Relaxed structures from a DFT study of a Si dangling bond (backed by three Si, a centre of the Pb family) near the interface of Si2N2O on Si(001)

They can include metastable forms and reference structures, such as a clean host or a free molecule. Learned potentials proposed many of the starting structures, and made any amorphous part.

A reaction's end (H9N50O25Si161, charge +1), relaxed in r2SCAN:
245
Lattice="11.5491 0 0 0 11.5491 0 -0.0578 0.2343 28.0609" pbc="T T T"
O 7.354 7.467 0.106
N 11.323 0.231 0.175
N 3.498 3.332 0.362
Si 9.488 3.912 0.718
Si 6.534 11.482 0.678
Si 1.38 0.33 0.9
Si 5.099 3.7 0.923
Si 5.89 7.628 0.869
Si 1.361 7.765 0.909
Si 9.698 0.098 0.992
Si 10.474 7.807 0.991
Si 2.072 4.022 1.145
Si 1.896 9.805 2.04
Si 5.812 1.81 2.105
Si 9.618 5.871 2.078
Si 5.961 9.642 2.1
Si 5.581 5.709 2.188
Si 9.523 2.065 2.251
Si 9.755 9.672 2.254
Si 1.668 2.085 2.415
Si 1.918 5.981 2.368
Si 7.641 5.815 3.445
Si 3.896 9.757 3.377
Si 3.805 1.919 3.484
Si 7.622 1.991 3.59
Si 11.468 5.777 3.598
Si 7.784 9.618 3.571
Si 0.091 9.748 3.617
Si 11.356 2.044 3.744
Si 3.823 5.93 3.691
Si 3.826 0.047 4.882
Si 3.83 3.882 4.867
Si 7.668 3.94 4.895
Si 7.679 7.704 4.912
Si 11.53 7.766 4.918
Si 3.864 7.898 4.914
Si 7.696 11.583 4.909
Si 11.508 0.076 5.012
Si 11.472 3.95 5.049
Si 5.74 3.941 6.247
Si 1.924 0.074 6.293
Si 5.755 0.064 6.252
Si 1.926 3.898 6.269
Si 9.537 3.939 6.336
Si 1.922 7.788 6.27
Si 5.766 7.805 6.298
Si 9.6 7.751 6.297
Si 9.574 11.597 6.334
Si 1.921 2 7.648
Si 5.759 2.014 7.604
Si 1.938 5.83 7.609
Si 5.732 5.845 7.634
Si 9.577 1.998 7.664
Si 9.583 5.843 7.689
Si 1.898 9.701 7.653
Si 5.76 9.728 7.66
Si 9.572 9.678 7.684
Si 3.846 2.028 8.99
Si 7.652 2.011 9.011
Si 11.528 2.004 8.991
Si 0.009 5.805 8.978
Si 3.821 5.823 9.012
Si 7.645 5.839 9.026
Si 3.83 9.719 9.018
Si 11.528 9.694 9.016
Si 7.652 9.725 9.054
Si 0.003 7.726 10.318
Si 3.828 7.758 10.331
Si -0.019 0.097 10.357
Si 3.838 0.132 10.361
Si 7.657 0.125 10.404
Si -0.007 3.903 10.391
Si 3.818 3.91 10.413
Si 7.658 3.907 10.41
Si 7.636 7.768 10.359
Si 9.609 7.739 11.627
Si 9.614 0.111 11.719
Si 1.913 0.167 11.714
Si 5.716 7.726 11.719
Si 1.918 7.768 11.688
Si 5.726 0.13 11.771
Si 1.893 3.904 11.807
Si 5.732 3.886 11.792
Si 9.611 3.899 11.755
Si 1.908 9.75 12.95
Si 9.622 9.663 12.941
Si 9.565 5.869 13.044
Si 5.697 9.682 12.991
Si 5.746 5.811 13.129
Si 1.922 5.878 13.104
Si 1.89 2.002 13.25
Si 9.656 1.988 13.168
Si 5.723 2.015 13.254
Si 7.671 9.547 14.206
Si 3.772 9.704 14.339
Si -0.001 9.842 14.268
Si 11.486 6.031 14.362
Si 7.739 1.932 14.522
Si 3.838 5.807 14.519
Si 7.686 5.783 14.477
Si -0.03 2.041 14.676
Si 3.784 1.971 14.7
Si 7.662 11.37 15.599
Si 3.783 7.813 15.724
Si 7.602 7.756 15.737
Si -0.025 8.02 15.662
Si -0.012 4.217 15.799
Si 7.826 3.878 15.897
Si 3.799 11.443 15.92
Si 11.435 11.503 15.937
Si 3.829 3.98 16.087
Si 9.558 8.243 16.91
Si 5.851 10.692 16.9
Si 1.855 7.895 17.067
Si 5.656 8.179 17.068
Si 5.915 3.668 17.239
Si 1.818 4.735 17.216
Si 9.369 11.137 17.172
Si 9.747 4.46 17.317
Si 1.818 11.102 17.25
O 9.31 1.033 18.006
N 1.686 6.313 18.02
N 1.902 9.453 17.982
N 9.107 9.607 18.06
N 6.102 2.193 18.265
H 10.172 3.422 18.325
O 5.324 7.265 18.434
O 1.261 3.448 18.465
H 0.273 3.545 18.499
Si 9.778 6.612 18.468
N 1.91 0.645 18.616
N 6.324 4.694 18.631
Si 6.174 0.494 18.726
N 8.265 7.164 19.097
Si 5.516 5.98 19.427
Si 8.861 1.457 19.496
Si 1.703 2.118 19.494
Si 6.659 3.262 19.51
Si 8.305 8.861 19.486
N 11.029 7.054 19.649
N 4.874 11.224 19.613
Si 3.334 0.333 19.704
Si 1.122 6.567 19.689
Si 1.657 9.458 19.687
N 7.514 0.476 19.878
N 3.366 2.077 19.91
H 7.929 6.685 19.928
O 6.819 9.391 19.933
N 8.262 3.021 19.969
N 4.115 5.133 19.989
O 0.081 9.662 20.034
N 2.113 7.911 20.337
O 10.143 1.168 20.447
N 2.527 10.632 20.602
Si 4.128 3.42 20.657
N 1.348 5.286 20.749
Si 10.849 8.411 20.734
O 5.713 3.104 20.838
O 6.277 6.471 20.835
Si 5.521 10.01 20.762
N 0.801 2.479 20.956
N 9.23 8.794 20.95
Si 3.005 5.468 21.238
N 4.732 8.586 21.433
Si 7.501 0.336 21.599
Si 10.834 2.053 21.624
Si 8.439 3.27 21.692
O 10.055 3.495 21.79
Si 1.348 3.901 21.805
Si 3.082 8.129 21.813
N 3.063 3.869 21.869
N 6.032 11.14 21.993
H 7.697 4.446 22.122
Si 5.913 7.448 22.116
O -0.016 8.197 22.193
Si 2.424 10.782 22.281
N 8.72 10.98 22.344
N 8.047 1.773 22.49
N 3.047 6.575 22.512
Si 8.686 9.296 22.495
O 3.615 0.201 22.686
N 7.168 8.48 22.751
O 1.076 11.434 22.834
N 2.599 9.263 22.987
Si 5.129 0.334 23.219
N 10.75 1.417 23.236
Si 9.131 0.712 23.429
N 5.165 2.046 23.383
N 0.804 4.263 23.433
H 6.046 2.536 23.459
N 5.378 6.385 23.465
H 6.79 8.806 23.642
Si 11.097 8.075 23.756
Si 0.817 1.079 23.908
O 7.939 6.056 23.861
N 10.527 6.498 23.934
N 9.733 9.127 23.923
N 2.193 2.13 23.961
Si 3.772 5.974 23.997
Si 3.87 2.609 24.312
N 3.487 4.317 24.441
Si 11.311 5.101 24.422
Si 6.521 5.96 24.615
Si 2.196 9.361 24.648
Si 1.883 3.684 24.685
Si 9.203 5.939 24.821
N 0.88 8.218 24.848
N 5.385 11.356 24.812
H 1.787 10.702 24.936
N 8.507 11.561 24.913
N 9.869 4.348 25.009
H 5.216 10.405 25.113
O 6.541 4.457 25.22
Si 9.2 10.032 25.293
N 3.209 6.794 25.405
O 0.569 0.706 25.465
O 3.451 9.303 25.744
O 6.43 7.104 25.777
N 0.682 5.521 25.861
Si 1.513 6.981 25.877
N 4.121 2.074 25.974
Si 5.407 0.966 26.077
N 6.853 1.948 26.144
O 8.069 9.184 26.111
O 8.913 6.679 26.239
N 9.788 1.736 26.319
N 1.625 3.232 26.344
O 10.408 10.49 26.288
Si 8.249 0.979 26.379
Si 9.755 3.432 26.444
Si 10.973 0.477 26.554
Si 6.866 3.617 26.599
Si 7.696 7.697 26.61
Si 3.55 7.948 26.656
Si 2.937 2.429 27.155
Si 0.792 4.417 27.264
N 8.362 3.88 27.36
N 1.988 7.666 27.393
O 5.443 11.644 27.46
O 5.773 4.237 27.576
H 10.015 8.185 27.639
N 10.779 3.988 27.691
O 4.717 8.027 27.732
O 2.406 1.007 27.795
N 8.137 0.287 28.01

A reaction's end (H9N50O25Si161, charge +1), relaxed in r2SCAN:
245
Lattice="11.5491 0 0 0 11.5491 0 -0.0578 0.2343 28.0609" pbc="T T T"
O 7.359 7.476 0.104
N 11.326 0.234 0.169
N 3.5 3.334 0.357
Si 9.491 3.913 0.714
Si 6.537 11.483 0.678
Si 1.384 0.33 0.895
Si 5.103 3.702 0.916
Si 5.894 7.632 0.868
Si 1.364 7.766 0.908
Si 9.701 0.098 0.988
Si 10.478 7.807 0.987
Si 2.075 4.024 1.143
Si 1.901 9.806 2.036
Si 5.819 1.814 2.1
Si 9.623 5.871 2.074
Si 5.966 9.644 2.1
Si 9.527 2.065 2.245
Si 5.587 5.71 2.182
Si 9.759 9.672 2.249
Si 1.673 2.085 2.41
Si 1.924 5.982 2.364
Si 7.647 5.815 3.441
Si 3.901 9.758 3.374
Si 3.812 1.919 3.478
Si 7.628 1.992 3.586
Si 11.474 5.776 3.593
Si 7.79 9.618 3.568
Si 0.096 9.747 3.612
Si 11.361 2.044 3.737
Si 3.829 5.929 3.686
Si 3.834 0.047 4.877
Si 3.838 3.882 4.862
Si 7.676 3.939 4.891
Si 7.687 7.704 4.908
Si 11.537 7.766 4.911
Si 3.871 7.898 4.909
Si 7.704 11.583 4.904
Si 11.515 0.076 5.005
Si 11.479 3.948 5.043
Si 5.763 0.063 6.247
Si 5.748 3.939 6.242
Si 1.931 0.074 6.285
Si 1.933 3.896 6.262
Si 9.546 3.938 6.331
Si 1.929 7.787 6.263
Si 5.774 7.804 6.293
Si 9.609 7.75 6.291
Si 9.583 11.597 6.327
Si 1.929 1.998 7.642
Si 5.768 2.011 7.599
Si 1.946 5.828 7.602
Si 5.742 5.843 7.628
Si 1.905 9.701 7.644
Si 9.587 1.997 7.658
Si 9.594 5.842 7.683
Si 5.769 9.726 7.654
Si 9.583 9.678 7.676
Si -0.011 2.002 8.986
Si 3.855 2.025 8.983
Si 7.663 2.008 9.004
Si 0.019 5.803 8.973
Si 3.829 5.819 9.003
Si 7.656 5.836 9.018
Si -0.011 9.694 9.009
Si 3.836 9.718 9.008
Si 7.665 9.723 9.045
Si 0.015 7.726 10.31
Si 3.833 7.757 10.318
Si 7.652 7.767 10.348
Si -0.007 0.096 10.353
Si 3.846 0.129 10.354
Si 7.669 0.121 10.397
Si 0.006 3.901 10.386
Si 3.826 3.906 10.404
Si 7.67 3.904 10.401
Si 9.624 7.732 11.622
Si 9.625 0.107 11.714
Si 1.925 0.166 11.712
Si 9.623 3.896 11.749
Si 5.727 7.73 11.694
Si 1.928 7.763 11.682
Si 5.737 0.129 11.761
Si 1.905 3.901 11.804
Si 5.743 3.884 11.778
Si 1.922 9.745 12.944
Si 9.638 9.657 12.935
Si 9.589 5.862 13.041
Si 5.705 9.678 12.976
Si 5.752 5.82 13.098
Si 1.933 5.875 13.101
Si 5.73 2.014 13.241
Si 9.67 1.984 13.162
Si 1.906 1.999 13.251
Si 7.679 9.541 14.19
Si 3.787 9.703 14.334
Si 0.014 9.825 14.265
Si 7.686 5.788 14.443
Si 11.505 5.997 14.375
Si 7.746 1.936 14.507
Si 3.861 5.81 14.496
Si -0.019 2.036 14.675
Si 3.805 1.99 14.701
Si 7.671 11.368 15.578
Si 7.61 7.748 15.721
Si 3.79 7.807 15.714
Si -0.002 8 15.657
Si 0.041 4.188 15.827
Si 7.834 3.897 15.866
Si 3.813 11.449 15.906
Si 11.461 11.493 15.926
Si 3.817 4.015 16.073
Si 9.57 8.222 16.89
Si 5.865 10.681 16.882
Si 1.87 7.874 17.075
Si 5.665 8.167 17.055
Si 9.387 11.098 17.13
Si 5.914 3.693 17.188
Si 9.757 4.449 17.261
Si 1.82 4.653 17.325
Si 1.842 11.113 17.251
O 9.302 0.985 17.998
N 1.704 6.31 18.027
N 1.919 9.453 17.976
N 9.115 9.59 18.044
N 6.08 2.192 18.232
H 10.063 3.358 18.235
O 5.343 7.258 18.434
O 1.503 3.516 18.49
Si 9.789 6.599 18.457
N 1.942 0.671 18.601
N 6.346 4.689 18.629
Si 6.143 0.489 18.705
N 8.273 7.158 19.092
Si 1.741 2.215 19.414
Si 5.529 5.979 19.433
Si 8.887 1.382 19.481
Si 6.578 3.24 19.476
Si 8.316 8.856 19.472
H 8.831 3.808 19.574
N 11.032 7.039 19.649
N 4.861 11.216 19.602
Si 3.317 0.344 19.713
Si 1.133 6.558 19.679
Si 1.664 9.456 19.677
N 7.47 0.569 19.905
H 7.939 6.695 19.932
O 6.844 9.431 19.93
N 3.382 2.053 19.975
N 8.266 3.047 19.961
N 4.149 5.12 20.016
O 0.084 9.655 20.019
N 2.117 7.914 20.336
O 10.137 1.17 20.459
N 2.521 10.631 20.603
Si 4.129 3.4 20.69
Si 10.859 8.402 20.722
Si 5.514 10.011 20.747
N 1.363 5.311 20.775
O 6.301 6.474 20.838
N 0.808 2.506 20.933
O 5.738 3.081 20.853
N 9.239 8.794 20.94
Si 3.02 5.474 21.246
N 4.74 8.584 21.422
Si 7.472 0.336 21.617
Si 10.865 2.072 21.606
Si 8.417 3.26 21.81
O 10.02 3.498 21.765
Si 1.356 3.91 21.792
Si 3.083 8.133 21.807
N 3.07 3.88 21.889
N 6.012 11.137 21.995
H 7.672 4.461 22.143
Si 5.919 7.452 22.115
O -0.012 8.199 22.186
Si 2.412 10.783 22.278
N 8.716 10.988 22.324
N 8.018 1.768 22.519
N 3.063 6.586 22.516
Si 8.693 9.297 22.48
O 3.597 0.203 22.703
N 7.176 8.485 22.747
O 1.061 11.434 22.834
N 2.602 9.267 22.986
Si 5.109 0.33 23.226
N 10.747 1.436 23.219
Si 9.147 0.7 23.425
N 5.155 2.045 23.38
N 0.799 4.26 23.426
H 6.041 2.513 23.523
N 5.386 6.385 23.464
H 6.804 8.809 23.642
Si 11.105 8.08 23.747
Si 0.818 1.087 23.9
O 7.945 6.057 23.858
N 10.529 6.505 23.932
N 9.742 9.138 23.909
N 2.191 2.135 23.961
Si 3.777 5.98 23.998
Si 3.862 2.612 24.314
N 3.486 4.322 24.449
Si 11.315 5.107 24.416
Si 6.527 5.959 24.615
Si 2.201 9.364 24.646
Si 1.878 3.692 24.684
Si 9.208 5.945 24.821
N 0.883 8.222 24.845
N 5.389 11.355 24.814
H 1.789 10.706 24.932
N 8.514 11.56 24.903
N 9.869 4.351 24.999
H 5.221 10.404 25.117
O 6.549 4.451 25.209
Si 9.205 10.03 25.287
N 3.215 6.8 25.405
O 0.561 0.708 25.453
O 3.454 9.309 25.744
O 6.436 7.098 25.78
N 0.689 5.522 25.854
Si 1.518 6.985 25.873
N 4.122 2.075 25.973
Si 5.406 0.966 26.079
N 6.854 1.946 26.134
O 8.071 9.182 26.097
O 8.918 6.682 26.239
N 9.788 1.738 26.309
N 1.624 3.231 26.342
O 10.409 10.491 26.285
Si 8.251 0.98 26.374
Si 9.756 3.434 26.438
Si 10.974 0.479 26.55
Si 6.868 3.615 26.594
Si 7.7 7.698 26.61
Si 3.552 7.954 26.657
Si 2.937 2.43 27.154
Si 0.795 4.419 27.262
N 8.363 3.88 27.354
N 1.99 7.669 27.39
O 5.444 11.646 27.461
O 5.772 4.237 27.564
H 10.02 8.187 27.634
N 10.779 3.994 27.682
O 4.723 8.032 27.729
O 2.408 1.006 27.788
N 8.139 0.287 28.002

A reaction's end (H9N50O25Si161, charge +1), relaxed in HSE06:
245
Lattice="11.5491 0 0 0 11.5491 0 -0.0578 0.2343 28.0609" pbc="T T T"
O 7.345 7.488 0.102
N 11.327 0.23 0.168
N 3.506 3.323 0.372
Si 9.503 3.91 0.729
Si 6.546 11.495 0.675
Si 1.381 0.328 0.896
Si 5.102 3.693 0.939
Si 5.884 7.635 0.866
Si 1.359 7.759 0.914
Si 9.704 0.101 0.982
Si 10.474 7.804 1.012
Si 2.082 4.015 1.148
Si 1.891 9.803 2.042
Si 5.82 1.808 2.121
Si 9.622 5.866 2.094
Si 5.961 9.651 2.097
Si 5.583 5.713 2.191
Si 9.531 2.061 2.254
Si 9.756 9.68 2.257
Si 1.673 2.079 2.416
Si 1.921 5.976 2.37
Si 3.895 9.759 3.376
Si 3.808 1.913 3.487
Si 7.641 5.814 3.452
Si 7.631 1.99 3.598
Si 11.474 5.773 3.604
Si 7.783 9.62 3.571
Si 0.091 9.747 3.62
Si 11.362 2.041 3.747
Si 3.825 5.93 3.695
Si 3.826 0.043 4.886
Si 3.832 3.879 4.867
Si 7.671 3.939 4.901
Si 7.68 7.705 4.913
Si 11.531 7.764 4.918
Si 3.864 7.9 4.914
Si 7.698 11.581 4.912
Si 11.511 0.074 5.015
Si 11.476 3.946 5.053
Si 5.74 3.937 6.249
Si 1.925 0.072 6.296
Si 5.755 0.061 6.254
Si 1.929 3.894 6.27
Si 9.54 3.937 6.339
Si 9.601 7.749 6.297
Si 1.922 7.787 6.27
Si 5.765 7.803 6.298
Si 9.577 11.594 6.335
Si 5.758 2.009 7.606
Si 1.938 5.827 7.609
Si 5.731 5.842 7.634
Si 1.921 1.997 7.65
Si 9.578 1.995 7.664
Si 9.583 5.841 7.689
Si 1.896 9.699 7.653
Si 5.759 9.725 7.661
Si 9.574 9.675 7.683
Si 3.845 2.022 8.991
Si 7.653 2.006 9.01
Si 11.527 2.001 8.992
Si 0.009 5.801 8.978
Si 3.819 5.817 9.012
Si 7.645 5.834 9.024
Si 3.826 9.716 9.016
Si 11.527 9.691 9.016
Si 7.654 9.721 9.05
Si 0.003 7.723 10.316
Si 3.821 7.757 10.326
Si -0.02 0.094 10.357
Si 3.834 0.127 10.362
Si 7.654 0.119 10.403
Si -0.008 3.9 10.392
Si 3.813 3.903 10.414
Si 7.656 3.902 10.407
Si 7.638 7.766 10.354
Si 9.61 7.729 11.626
Si 9.61 0.106 11.718
Si 1.908 0.164 11.717
Si 5.715 7.728 11.703
Si 1.914 7.758 11.688
Si 5.723 0.127 11.769
Si 1.889 3.899 11.811
Si 5.73 3.882 11.787
Si 9.608 3.897 11.754
Si 1.906 9.743 12.946
Si 9.618 9.656 12.938
Si 9.572 5.863 13.048
Si 5.686 9.677 12.984
Si 5.736 5.818 13.106
Si 1.923 5.873 13.109
Si 9.651 1.982 13.164
Si 1.892 1.994 13.255
Si 5.71 2.009 13.25
Si 7.663 9.536 14.197
Si 3.766 9.696 14.339
Si -0.005 9.812 14.265
Si 7.669 5.788 14.449
Si 11.491 5.997 14.374
Si 7.731 1.948 14.514
Si 3.847 5.801 14.508
Si 3.784 1.988 14.709
Si 11.508 2.049 14.675
Si 7.618 11.371 15.579
Si 7.585 7.749 15.73
Si 3.768 7.803 15.72
Si -0.013 7.994 15.667
Si 0.011 4.2 15.838
Si 7.798 3.905 15.883
Si 3.786 11.442 15.904
Si 11.462 11.485 15.926
Si 3.801 4.003 16.084
Si 9.552 8.189 16.897
Si 5.826 10.685 16.903
Si 1.855 7.865 17.093
Si 5.641 8.172 17.061
Si 9.364 10.989 17.067
Si 5.89 3.675 17.229
Si 9.724 4.455 17.274
Si 1.8 4.645 17.333
Si 1.837 11.1 17.279
H 9.815 1.761 17.536
O 9.29 1.077 17.991
N 1.685 6.303 18.034
N 1.906 9.445 17.989
N 9.105 9.573 18.055
H 10.043 3.355 18.237
N 6.109 2.199 18.267
O 5.322 7.265 18.429
O 1.481 3.494 18.481
Si 9.777 6.584 18.485
N 1.936 0.661 18.617
N 6.299 4.698 18.623
Si 6.15 0.5 18.722
N 8.264 7.151 19.095
Si 1.737 2.213 19.43
Si 5.494 5.982 19.428
Si 6.629 3.281 19.512
Si 8.298 8.84 19.492
Si 8.82 1.512 19.573
N 4.866 11.223 19.611
Si 3.319 0.345 19.724
Si 1.124 6.553 19.692
N 11.025 7.038 19.65
Si 1.661 9.451 19.695
N 7.527 0.468 19.852
H 7.901 6.672 19.913
O 6.823 9.403 19.926
N 3.378 2.057 19.966
N 8.234 3.059 19.99
N 4.108 5.134 20.002
O 0.083 9.647 20.033
N 2.11 7.907 20.345
O 10.149 1.201 20.414
N 2.531 10.623 20.612
Si 4.118 3.418 20.672
Si 10.852 8.396 20.73
O 5.71 3.123 20.849
N 1.348 5.31 20.789
O 6.268 6.479 20.829
Si 5.517 10.015 20.757
N 0.815 2.498 20.941
N 9.233 8.788 20.942
Si 3.003 5.477 21.251
N 4.734 8.595 21.434
Si 7.506 0.323 21.594
Si 10.858 2.08 21.603
Si 8.433 3.279 21.72
O 10.045 3.499 21.788
Si 1.35 3.902 21.803
Si 3.082 8.135 21.813
N 3.064 3.883 21.886
N 6.034 11.149 21.985
Si 5.908 7.45 22.115
H 7.69 4.441 22.179
O -0.03 8.183 22.193
Si 2.429 10.779 22.289
N 8.729 10.974 22.331
N 8.057 1.759 22.47
N 3.071 6.587 22.517
Si 8.69 9.289 22.488
N 7.169 8.481 22.741
O 3.625 11.731 22.711
O 1.088 11.442 22.838
N 2.592 9.259 22.992
Si 5.137 0.337 23.226
N 10.758 1.419 23.207
Si 9.151 0.709 23.41
N 5.165 2.047 23.389
N 0.8 4.257 23.439
H 6.041 2.543 23.458
N 5.387 6.392 23.472
H 6.794 8.809 23.63
Si 11.095 8.069 23.756
Si 0.823 1.093 23.895
O 7.947 6.061 23.874
N 9.734 9.127 23.916
N 2.197 2.142 23.964
Si 3.779 5.98 24
N 10.527 6.498 23.956
Si 3.866 2.614 24.312
N 3.49 4.325 24.448
Si 11.313 5.098 24.429
Si 6.53 5.979 24.627
Si 1.885 3.697 24.692
Si 2.186 9.353 24.651
Si 9.205 5.942 24.84
N 0.876 8.207 24.848
N 5.408 11.364 24.817
H 1.752 10.688 24.937
N 8.528 11.574 24.901
N 9.871 4.356 25.026
H 5.201 10.424 25.125
O 6.552 4.487 25.252
Si 9.209 10.041 25.284
O 0.563 0.714 25.448
N 3.21 6.803 25.406
O 6.437 7.135 25.772
O 3.438 9.309 25.75
N 0.703 5.505 25.858
Si 1.516 6.976 25.875
N 4.127 2.079 25.974
Si 5.422 0.984 26.072
N 6.868 1.962 26.137
O 8.087 9.196 26.109
N 9.797 1.743 26.32
N 1.636 3.228 26.348
O 8.907 6.687 26.251
O 10.414 10.497 26.279
Si 8.261 0.988 26.372
Si 10.978 0.482 26.545
Si 9.764 3.436 26.456
Si 6.881 3.624 26.613
Si 7.699 7.716 26.611
Si 3.54 7.955 26.659
Si 2.944 2.427 27.159
Si 0.804 4.41 27.266
N 8.376 3.879 27.377
N 1.98 7.663 27.394
O 5.456 11.672 27.461
O 5.791 4.218 27.603
N 10.791 3.991 27.699
O 4.704 8.024 27.738
H 10.011 8.174 27.662
O 2.409 1.008 27.798
N 8.145 0.296 28.004

A reaction's end (H9N50O25Si161, charge +1), relaxed in HSE06:
245
Lattice="11.5491 0 0 0 11.5491 0 -0.0578 0.2343 28.0609" pbc="T T T"
O 7.351 7.49 0.099
N 11.333 0.234 0.178
N 3.512 3.328 0.381
Si 9.509 3.919 0.734
Si 6.552 11.502 0.687
Si 1.387 0.332 0.904
Si 5.107 3.698 0.95
Si 5.892 7.638 0.868
Si 1.365 7.762 0.918
Si 9.71 0.107 0.992
Si 10.479 7.81 1.018
Si 2.088 4.02 1.155
Si 1.897 9.805 2.048
Si 5.825 1.813 2.132
Si 9.627 5.872 2.101
Si 5.968 9.653 2.103
Si 5.589 5.718 2.199
Si 9.537 2.068 2.261
Si 9.761 9.684 2.265
Si 1.678 2.084 2.424
Si 1.926 5.981 2.377
Si 3.901 9.763 3.382
Si 3.813 1.918 3.496
Si 7.646 5.819 3.46
Si 7.637 1.996 3.608
Si 11.478 5.778 3.611
Si 7.788 9.623 3.579
Si 0.097 9.751 3.627
Si 3.83 5.936 3.702
Si 11.366 2.046 3.755
Si 3.831 0.047 4.894
Si 3.837 3.885 4.874
Si 7.676 3.944 4.91
Si 7.685 7.71 4.922
Si 11.535 7.768 4.925
Si 3.868 7.905 4.922
Si 7.702 11.585 4.921
Si 11.516 0.079 5.022
Si 11.481 3.951 5.061
Si 1.929 0.076 6.303
Si 5.759 0.064 6.264
Si 1.934 3.899 6.278
Si 5.745 3.942 6.257
Si 9.546 3.941 6.347
Si 1.926 7.791 6.277
Si 5.769 7.808 6.307
Si 9.606 7.754 6.305
Si 9.582 11.598 6.343
Si 5.761 2.014 7.615
Si 1.942 5.833 7.616
Si 5.735 5.847 7.643
Si 1.926 2.002 7.657
Si 9.583 1.999 7.672
Si 9.589 5.846 7.697
Si 1.9 9.703 7.661
Si 5.761 9.727 7.672
Si 9.578 9.679 7.692
Si -0.017 2.005 8.999
Si 3.848 2.029 9
Si 7.657 2.01 9.018
Si 0.014 5.806 8.985
Si 3.823 5.824 9.019
Si 7.65 5.839 9.032
Si -0.017 9.694 9.024
Si 3.826 9.718 9.027
Si 7.658 9.724 9.06
Si 0.008 7.726 10.325
Si 3.82 7.758 10.341
Si -0.014 0.097 10.364
Si 3.836 0.131 10.369
Si 7.659 0.123 10.411
Si -0.002 3.904 10.399
Si 3.815 3.912 10.421
Si 7.66 3.907 10.414
Si 7.643 7.768 10.364
Si 9.616 7.735 11.636
Si 9.617 0.105 11.723
Si 1.913 0.167 11.725
Si 5.718 7.738 11.712
Si 1.912 7.759 11.706
Si 5.726 0.13 11.775
Si 1.891 3.903 11.822
Si 5.733 3.889 11.793
Si 9.614 3.897 11.759
Si 9.631 9.659 12.95
Si 1.914 9.746 12.957
Si 5.697 9.684 12.997
Si 5.729 5.826 13.111
Si 1.915 5.871 13.133
Si 9.575 5.863 13.053
Si 5.707 2.016 13.25
Si 9.658 1.983 13.166
Si 1.892 2 13.264
Si 7.676 9.554 14.207
Si 3.776 9.701 14.348
Si 0.008 9.832 14.277
Si 7.67 5.811 14.448
Si 11.475 6.005 14.409
Si 7.73 1.921 14.5
Si 3.846 5.809 14.522
Si 3.786 1.982 14.716
Si 11.51 2.018 14.684
Si 7.659 11.374 15.604
Si 3.778 7.81 15.732
Si 7.598 7.767 15.74
Si -0.012 8.017 15.68
Si 7.74 3.887 15.841
Si 0.029 4.166 15.851
Si 3.799 11.441 15.919
Si 11.453 11.488 15.95
Si 3.794 4.003 16.088
Si 9.556 8.278 16.903
Si 5.848 10.687 16.903
Si 9.658 4.646 17.126
Si 1.861 7.874 17.1
Si 5.654 8.176 17.071
Si 5.873 3.67 17.244
Si 9.379 11.148 17.163
Si 1.842 11.107 17.278
Si 1.806 4.65 17.357
O 9.319 1.036 18.016
N 1.685 6.306 18.043
N 1.916 9.449 17.996
N 9.106 9.627 18.057
H 10.25 3.418 18.205
N 6.097 2.192 18.257
O 5.343 7.251 18.429
O 1.467 3.49 18.491
Si 9.79 6.675 18.484
N 1.95 0.662 18.623
N 6.337 4.688 18.626
Si 6.154 0.492 18.731
H 9.597 3.601 18.678
N 8.272 7.195 19.097
Si 1.752 2.207 19.438
Si 5.526 5.973 19.434
Si 8.866 1.407 19.515
Si 6.671 3.251 19.493
Si 8.31 8.891 19.49
N 4.867 11.215 19.614
Si 3.328 0.343 19.728
Si 1.135 6.558 19.706
N 11.032 7.043 19.667
Si 1.672 9.456 19.701
N 7.495 0.482 19.889
N 8.306 3.017 19.916
H 7.92 6.718 19.922
O 6.826 9.411 19.941
N 3.398 2.057 19.966
N 4.14 5.122 20.006
O 0.093 9.651 20.035
N 2.118 7.91 20.351
O 10.152 1.152 20.456
N 2.537 10.627 20.623
Si 4.154 3.408 20.677
Si 10.858 8.413 20.743
O 5.755 3.107 20.836
N 1.369 5.301 20.785
O 6.291 6.481 20.832
Si 5.52 10.021 20.769
N 0.832 2.485 20.946
N 9.242 8.817 20.947
Si 3.026 5.468 21.25
N 4.742 8.593 21.439
Si 7.49 0.344 21.613
Si 10.873 2.056 21.603
Si 8.467 3.268 21.667
O 10.074 3.49 21.756
Si 1.37 3.893 21.808
Si 3.091 8.134 21.819
N 3.088 3.876 21.885
N 6.024 11.15 22.005
H 7.73 4.458 22.065
Si 5.919 7.452 22.117
O -0.023 8.192 22.202
Si 2.427 10.78 22.3
N 8.712 10.991 22.35
N 8.058 1.785 22.471
N 3.08 6.583 22.515
Si 8.691 9.305 22.495
N 7.179 8.48 22.748
O 3.616 11.734 22.738
O 1.085 11.443 22.848
N 2.596 9.257 22.998
Si 5.13 0.337 23.244
N 10.762 1.429 23.221
Si 9.15 0.728 23.417
N 5.165 2.049 23.395
N 0.811 4.264 23.437
H 6.045 2.539 23.463
N 5.394 6.391 23.471
H 6.808 8.796 23.643
Si 11.098 8.079 23.765
Si 0.826 1.097 23.907
O 7.953 6.046 23.87
N 9.739 9.14 23.921
N 2.197 2.15 23.972
Si 3.786 5.983 24.001
N 10.533 6.504 23.956
Si 3.868 2.619 24.32
Si 11.321 5.103 24.424
N 3.494 4.33 24.454
Si 6.536 5.978 24.626
Si 1.888 3.707 24.701
Si 2.191 9.355 24.657
Si 9.21 5.943 24.838
N 5.412 11.37 24.834
N 0.878 8.212 24.856
H 1.759 10.691 24.939
N 8.532 11.59 24.911
N 9.882 4.359 25.028
H 5.21 10.429 25.144
O 6.551 4.491 25.262
Si 9.212 10.055 25.288
N 3.217 6.812 25.404
O 0.571 0.717 25.461
O 6.446 7.142 25.764
O 3.44 9.315 25.761
N 0.718 5.503 25.853
Si 1.523 6.979 25.876
N 4.131 2.086 25.982
Si 5.426 0.991 26.086
O 8.09 9.205 26.111
N 6.872 1.969 26.151
O 8.913 6.694 26.245
N 9.804 1.752 26.334
O 10.415 10.506 26.288
Si 8.267 0.998 26.384
N 1.641 3.231 26.358
Si 9.771 3.445 26.461
Si 10.983 0.488 26.555
Si 6.886 3.632 26.623
Si 7.705 7.723 26.608
Si 3.546 7.957 26.663
Si 2.949 2.431 27.168
Si 0.812 4.416 27.271
N 8.383 3.89 27.381
N 1.987 7.66 27.398
O 5.459 11.681 27.475
O 5.799 4.227 27.616
N 10.796 4.005 27.704
O 4.711 8.024 27.741
H 10.014 8.177 27.668
O 2.416 1.012 27.808
N 8.15 0.303 28.015
